Relaxed structures: P-3m1 Cs2PtC2(10-10) on Fd-3m La2Zr2O7(110)

6 cells of Cs2PtC2(10-10) on 2 of La2Zr2O7(110), with [1-210] along [001]; the film is strained by −2.2% and −4.4% in the plane and +3.6% along its normal. The learned potential PET-MAD placed the film on the substrate, for up to three pairs of terminations. DFT then relaxed up to 6 Å on each side of the interface, with the rest of the substrate held and the rest of the film rigid, and the same atoms of each slab alone.

The interface (60 C, 60 Cs, 40 La, 140 O, 30 Pt and 40 Zr atoms), relaxed in r2SCAN+rVV10:
370
Lattice="0 10.7837 0 -15.2505 0 0 0 0 60.48" pbc="T T F"
O -13.551 8.136 7.935
O -9.325 8.134 7.94
O -5.926 8.136 7.935
O -1.7 8.134 7.94
La -11.441 9.623 8.163
La -3.816 9.623 8.163
Zr -7.626 9.255 8.26
Zr 0 9.255 8.26
O -13.758 0.008 8.487
O -9.119 0.007 8.486
O -6.133 0.008 8.487
O -1.494 0.007 8.486
O -11.437 0.68 9.808
O -3.811 0.68 9.808
La -13.323 6.744 9.94
La -9.553 6.744 9.935
La -5.698 6.744 9.94
La -1.928 6.744 9.935
O -7.625 2.134 10.029
O 0 2.134 10.029
O -11.438 5.228 10.018
O -3.812 5.228 10.018
O -11.441 8.34 9.974
O -3.816 8.34 9.974
Zr -13.441 1.202 10.104
Zr -9.435 1.199 10.103
Zr -5.816 1.202 10.104
Zr -1.81 1.199 10.103
O -7.625 5.549 10.087
O 0 5.549 10.087
O -15.248 8.571 10.094
O -7.623 8.571 10.094
O -12.997 2.711 11.48
O -9.882 2.712 11.476
O -5.372 2.711 11.48
O -2.257 2.712 11.476
O -13.654 10.747 11.626
O -9.223 10.748 11.628
O -6.028 10.747 11.626
O -1.598 10.748 11.628
Zr -11.439 4.118 11.786
La -7.627 4.053 11.781
Zr -3.814 4.118 11.786
La -0.002 4.053 11.781
La -11.439 9.314 12.016
La -3.813 9.314 12.016
Zr -7.625 9.361 12.007
Zr 0 9.361 12.007
O -13.009 5.39 12.29
O -9.87 5.387 12.295
O -5.384 5.39 12.29
O -2.245 5.387 12.295
O -13.654 8.108 12.268
O -9.223 8.105 12.264
O -6.028 8.108 12.268
O -1.598 8.105 12.264
O -11.438 0 13.826
O -3.813 0 13.826
La -13.344 1.348 13.826
La -9.532 1.348 13.826
La -5.719 1.348 13.826
La -1.906 1.348 13.826
O -7.625 2.696 13.826
O 0 2.696 13.826
O -11.438 3.158 13.826
O -3.813 3.158 13.826
O -7.625 5.854 13.826
O 0 5.854 13.826
Zr -13.344 6.74 13.826
Zr -9.532 6.74 13.826
Zr -5.719 6.74 13.826
Zr -1.906 6.74 13.826
O -11.438 7.626 13.826
O -3.813 7.626 13.826
O -7.625 10.322 13.826
O 0 10.322 13.826
O -13.017 5.392 15.405
O -9.858 5.392 15.405
O -5.392 5.392 15.405
O -2.233 5.392 15.405
O -13.671 8.088 15.405
O -9.205 8.088 15.405
O -6.046 8.088 15.405
O -1.579 8.088 15.405
Zr -11.438 4.044 15.732
La -7.625 4.044 15.732
Zr -3.813 4.044 15.732
La 0 4.044 15.732
La -11.438 9.436 15.732
Zr -7.625 9.436 15.732
La -3.813 9.436 15.732
Zr 0 9.436 15.732
O -13.671 0 16.059
O -9.205 0 16.059
O -6.046 0 16.059
O -1.579 0 16.059
O -13.017 2.696 16.059
O -9.858 2.696 16.059
O -5.392 2.696 16.059
O -2.233 2.696 16.059
O -11.438 0.462 17.638
O -3.813 0.462 17.638
Zr -13.344 1.348 17.638
Zr -9.532 1.348 17.638
Zr -5.719 1.348 17.638
Zr -1.906 1.348 17.638
O -7.625 2.234 17.638
O 0 2.234 17.638
O -11.438 4.93 17.638
O -3.813 4.93 17.638
O -7.625 5.392 17.638
O 0 5.392 17.638
La -13.344 6.74 17.638
La -9.532 6.74 17.638
La -5.719 6.74 17.638
La -1.906 6.74 17.638
O -11.438 8.088 17.638
O -3.813 8.088 17.638
O -7.625 8.55 17.638
O 0 8.55 17.638
O -13.671 0 19.218
O -9.205 0 19.218
O -6.046 0 19.218
O -1.579 0 19.218
O -13.017 2.696 19.218
O -9.858 2.696 19.218
O -5.392 2.696 19.218
O -2.233 2.696 19.218
Zr -11.438 4.044 19.545
La -7.625 4.044 19.545
Zr -3.813 4.044 19.545
La 0 4.044 19.545
La -11.438 9.436 19.545
Zr -7.625 9.436 19.545
La -3.813 9.436 19.545
Zr 0 9.436 19.545
O -13.017 5.392 19.871
O -9.858 5.392 19.871
O -5.392 5.392 19.871
O -2.233 5.392 19.871
O -13.671 8.088 19.871
O -9.205 8.088 19.871
O -6.046 8.088 19.871
O -1.579 8.088 19.871
O -11.438 0 21.451
O -3.813 0 21.451
La -13.344 1.348 21.451
La -9.532 1.348 21.451
La -5.719 1.348 21.451
La -1.906 1.348 21.451
O -7.625 2.696 21.451
O 0 2.696 21.451
O -11.438 3.158 21.451
O -3.813 3.158 21.451
O -7.625 5.854 21.451
O 0 5.854 21.451
Zr -13.344 6.74 21.451
Zr -9.532 6.74 21.451
Zr -5.719 6.74 21.451
Zr -1.906 6.74 21.451
O -11.438 7.626 21.451
O -3.813 7.626 21.451
O -7.625 10.322 21.451
O 0 10.322 21.451
O -13 5.395 23.004
O -9.902 5.406 22.996
O -5.37 5.388 22.988
O -2.255 5.399 22.998
O -13.675 8.11 22.989
O -9.205 8.102 23.006
O -6.058 8.097 23.013
O -1.58 8.114 23.003
La -11.436 9.29 23.236
La -3.825 9.3 23.254
Zr -15.246 9.393 23.323
Zr -7.633 9.381 23.336
Zr -11.436 4.1 23.518
La -7.611 4.055 23.486
Zr -3.823 4.108 23.522
La 0 4.059 23.504
O -5.95 10.732 23.638
O -13.589 10.747 23.683
O -9.295 10.747 23.667
O -1.641 10.757 23.685
O -13.053 2.715 23.787
O -9.826 2.732 23.773
O -5.393 2.705 23.78
O -2.19 2.73 23.802
Zr -13.419 1.211 25.215
Zr -9.429 1.23 25.184
Zr -5.771 1.164 25.183
Zr -1.811 1.231 25.204
O -7.644 5.52 25.2
La -13.336 6.782 25.207
La -1.943 6.809 25.197
O -15.229 8.604 25.193
O -7.659 8.645 25.219
O -11.437 5.174 25.305
O -3.824 5.215 25.284
O -0.026 5.507 25.271
La -9.536 6.804 25.253
La -5.758 6.825 25.254
O -11.456 8.365 25.299
O -3.843 8.384 25.331
O -7.594 2.121 25.364
O -15.233 2.14 25.451
O -3.786 0.991 25.712
O -11.433 1.091 25.751
O -6.116 10.651 26.692
O -9.149 0.01 26.769
O -13.726 10.685 26.77
O -1.483 10.731 26.788
O -1.691 7.998 27.243
Zr -15.195 9.137 27.173
Zr -7.629 9.182 27.248
La -11.329 9.677 27.228
O -13.667 7.815 27.288
O -6.161 7.845 27.328
O -9.376 8.065 27.275
La -3.625 9.688 27.279
Cs -6.914 2.207 28.439
Cs -0.241 5.76 28.576
Cs -11.014 2.253 28.717
Cs -4.258 6.256 28.727
Cs -0.177 1.695 28.798
Cs -11.268 6.46 28.861
C -7.969 9.994 29.801
C -6.714 9.895 29.859
Pt -9.893 9.938 30.004
C -1.658 9.232 30.148
Pt -14.981 9.302 30.066
C -13.057 9.532 30.059
Pt -4.825 9.616 30.093
C -11.812 9.726 30.119
C -2.912 9.318 30.207
C -6.981 4.292 30.745
Pt -3.832 3.856 30.793
C -5.741 4.101 30.759
Pt -8.909 4.326 30.811
C -1.906 3.81 30.873
C -0.662 3.873 31.008
Pt -13.983 4.03 31.046
C -10.82 4.274 30.984
C -12.069 4.183 31.051
Cs -7.508 7.235 31.606
Cs -2.564 1.101 32.164
Cs -7.449 1.441 32.173
Cs -2.318 6.699 32.22
Cs -12.501 1.281 32.306
Cs -12.691 7.001 32.308
Cs -5.324 4.153 33.928
Cs -10.098 9.49 33.908
Cs -5.139 9.461 33.91
Cs -0.093 9.511 33.917
Cs -10.223 4.134 34.022
Cs -0.202 4.058 34.077
Pt -13.769 1.407 35.606
C -11.85 1.404 35.586
C -10.605 1.41 35.625
Pt -8.685 1.407 35.606
C -6.766 1.404 35.586
C -5.522 1.41 35.625
Pt -3.602 1.407 35.606
C -1.683 1.404 35.586
C -0.438 1.41 35.625
Pt -13.769 6.799 35.606
C -11.85 6.796 35.586
C -10.605 6.802 35.625
Pt -8.685 6.799 35.606
C -6.766 6.796 35.586
C -5.522 6.802 35.625
Pt -3.602 6.799 35.606
C -1.683 6.796 35.586
C -0.438 6.802 35.625
Cs -12.345 4.103 37.312
Cs -7.261 4.103 37.312
Cs -2.178 4.103 37.312
Cs -12.345 9.495 37.312
Cs -7.261 9.495 37.312
Cs -2.178 9.495 37.312
Cs -15.181 1.41 38.955
Cs -10.097 1.41 38.955
Cs -5.014 1.41 38.955
Cs -15.181 6.802 38.955
Cs -10.097 6.802 38.955
Cs -5.014 6.802 38.955
C -11.85 4.1 40.643
C -6.766 4.1 40.643
C -1.683 4.1 40.643
C -11.85 9.492 40.643
C -6.766 9.492 40.643
C -1.683 9.492 40.643
Pt -13.769 4.103 40.663
C -10.605 4.106 40.682
Pt -8.685 4.103 40.663
C -5.522 4.106 40.682
Pt -3.602 4.103 40.663
C -0.438 4.106 40.682
Pt -13.769 9.495 40.663
C -10.605 9.498 40.682
Pt -8.685 9.495 40.663
C -5.522 9.498 40.682
Pt -3.602 9.495 40.663
C -0.438 9.498 40.682
Cs -12.345 1.407 42.369
Cs -7.261 1.407 42.369
Cs -2.178 1.407 42.369
Cs -12.345 6.799 42.369
Cs -7.261 6.799 42.369
Cs -2.178 6.799 42.369
Cs -15.181 4.106 44.012
Cs -10.097 4.106 44.012
Cs -5.014 4.106 44.012
Cs -15.181 9.498 44.012
Cs -10.097 9.498 44.012
Cs -5.014 9.498 44.012
Pt -13.769 1.407 45.72
C -11.85 1.404 45.7
C -10.605 1.41 45.739
Pt -8.685 1.407 45.72
C -6.766 1.404 45.7
C -5.522 1.41 45.739
Pt -3.602 1.407 45.72
C -1.683 1.404 45.7
C -0.438 1.41 45.739
Pt -13.769 6.799 45.72
C -11.85 6.796 45.7
C -10.605 6.802 45.739
Pt -8.685 6.799 45.72
C -6.766 6.796 45.7
C -5.522 6.802 45.739
Pt -3.602 6.799 45.72
C -1.683 6.796 45.7
C -0.438 6.802 45.739
Cs -12.345 4.103 47.426
Cs -7.261 4.103 47.426
Cs -2.178 4.103 47.426
Cs -12.345 9.495 47.426
Cs -7.261 9.495 47.426
Cs -2.178 9.495 47.426
Cs -15.055 1.403 49.031
Cs -9.971 1.403 49.031
Cs -4.888 1.403 49.031
Cs -15.055 6.795 49.031
Cs -9.971 6.795 49.031
Cs -4.888 6.795 49.031
Pt -13.673 4.096 50.822
C -11.758 4.097 50.758
C -10.502 4.097 50.804
Pt -8.589 4.096 50.822
C -6.674 4.097 50.758
C -5.418 4.097 50.804
Pt -3.506 4.096 50.822
C -1.591 4.097 50.758
C -0.335 4.097 50.804
Pt -13.673 9.487 50.822
C -11.758 9.489 50.758
C -10.502 9.489 50.804
Pt -8.589 9.487 50.822
C -6.674 9.489 50.758
C -5.418 9.489 50.804
Pt -3.506 9.487 50.822
C -1.591 9.489 50.758
C -0.335 9.489 50.804
Cs -11.704 1.407 52.516
Cs -6.62 1.407 52.516
Cs -1.536 1.407 52.516
Cs -11.704 6.798 52.516
Cs -6.62 6.798 52.516
Cs -1.536 6.798 52.516

The strained slab of P-3m1 Cs2PtC2(10-10) alone (60 C, 60 Cs and 30 Pt atoms), relaxed in r2SCAN+rVV10:
150
Lattice="0 10.7837 0 -15.2505 0 0 0 0 38.4" pbc="T T F"
Cs -10.904 1.409 7.421
Cs -5.819 1.404 7.422
Cs -0.738 1.403 7.421
Cs -10.908 6.8 7.421
Cs -5.821 6.797 7.421
Cs -0.739 6.795 7.422
C -12.211 4.101 9.039
C -7.128 4.1 9.038
C -2.044 4.097 9.04
C -12.21 9.493 9.039
C -7.126 9.492 9.04
C -2.043 9.489 9.039
Pt -14.125 4.1 9.057
C -10.956 4.103 9.097
Pt -9.041 4.103 9.056
C -5.872 4.099 9.097
Pt -3.958 4.098 9.057
C -0.789 4.098 9.097
Pt -14.123 9.492 9.056
C -10.954 9.494 9.097
Pt -9.04 9.494 9.057
C -5.87 9.491 9.097
Pt -3.956 9.49 9.057
C -0.787 9.49 9.096
Cs -12.701 1.402 10.829
Cs -7.619 1.403 10.829
Cs -2.534 1.4 10.829
Cs -12.701 6.794 10.83
Cs -7.618 6.794 10.829
Cs -2.537 6.792 10.829
Cs -10.313 4.093 12.441
Cs -5.229 4.093 12.441
Cs -0.146 4.093 12.44
Cs -10.312 9.485 12.441
Cs -5.23 9.485 12.44
Cs -0.146 9.485 12.44
C -11.771 1.391 14.147
C -6.687 1.391 14.147
C -1.604 1.391 14.147
C -11.771 6.783 14.147
C -6.687 6.783 14.147
C -1.604 6.783 14.147
Pt -13.689 1.393 14.168
C -10.526 1.397 14.187
Pt -8.606 1.393 14.168
C -5.443 1.397 14.187
Pt -3.522 1.393 14.168
C -0.359 1.397 14.187
Pt -13.689 6.785 14.168
C -10.526 6.788 14.187
Pt -8.606 6.785 14.168
C -5.443 6.788 14.187
Pt -3.522 6.785 14.168
C -0.359 6.788 14.187
Cs -12.265 4.09 15.874
Cs -7.182 4.09 15.874
Cs -2.098 4.09 15.874
Cs -12.265 9.481 15.874
Cs -7.182 9.481 15.874
Cs -2.098 9.481 15.874
Cs -15.102 1.396 17.517
Cs -10.018 1.396 17.517
Cs -4.935 1.396 17.517
Cs -15.102 6.788 17.517
Cs -10.018 6.788 17.517
Cs -4.935 6.788 17.517
Pt -13.689 4.089 19.225
C -11.771 4.087 19.204
C -10.526 4.093 19.244
Pt -8.606 4.089 19.225
C -6.687 4.087 19.204
C -5.443 4.093 19.244
Pt -3.522 4.089 19.225
C -1.604 4.087 19.204
C -0.359 4.093 19.244
Pt -13.689 9.481 19.225
C -11.771 9.479 19.204
C -10.526 9.485 19.244
Pt -8.606 9.481 19.225
C -6.687 9.479 19.204
C -5.443 9.485 19.244
Pt -3.522 9.481 19.225
C -1.604 9.479 19.204
C -0.359 9.485 19.244
Cs -12.265 1.394 20.931
Cs -7.182 1.394 20.931
Cs -2.098 1.394 20.931
Cs -12.265 6.785 20.931
Cs -7.182 6.785 20.931
Cs -2.098 6.785 20.931
Cs -15.102 4.092 22.574
Cs -10.018 4.092 22.574
Cs -4.935 4.092 22.574
Cs -15.102 9.484 22.574
Cs -10.018 9.484 22.574
Cs -4.935 9.484 22.574
Pt -13.689 1.393 24.282
C -11.771 1.391 24.262
C -10.526 1.397 24.301
Pt -8.606 1.393 24.282
C -6.687 1.391 24.262
C -5.443 1.397 24.301
Pt -3.522 1.393 24.282
C -1.604 1.391 24.262
C -0.359 1.397 24.301
Pt -13.689 6.785 24.282
C -11.771 6.783 24.262
C -10.526 6.788 24.301
Pt -8.606 6.785 24.282
C -6.687 6.783 24.262
C -5.443 6.788 24.301
Pt -3.522 6.785 24.282
C -1.604 6.783 24.262
C -0.359 6.788 24.301
Cs -12.265 4.09 25.988
Cs -7.182 4.09 25.988
Cs -2.098 4.09 25.988
Cs -12.265 9.481 25.988
Cs -7.182 9.481 25.988
Cs -2.098 9.481 25.988
Cs -14.976 1.39 27.593
Cs -9.892 1.39 27.593
Cs -4.809 1.39 27.593
Cs -14.976 6.782 27.593
Cs -9.892 6.782 27.593
Cs -4.809 6.782 27.593
C -11.679 4.084 29.32
C -6.595 4.084 29.32
C -1.512 4.084 29.32
C -11.679 9.476 29.32
C -6.595 9.476 29.32
C -1.512 9.476 29.32
Pt -13.594 4.082 29.384
C -10.423 4.084 29.366
Pt -8.51 4.082 29.384
C -5.339 4.084 29.366
Pt -3.427 4.082 29.384
C -0.256 4.084 29.366
Pt -13.594 9.474 29.384
C -10.423 9.476 29.366
Pt -8.51 9.474 29.384
C -5.339 9.476 29.366
Pt -3.427 9.474 29.384
C -0.256 9.476 29.366
Cs -11.624 1.393 31.078
Cs -6.541 1.393 31.078
Cs -1.457 1.393 31.078
Cs -11.624 6.785 31.078
Cs -6.541 6.785 31.078
Cs -1.457 6.785 31.078
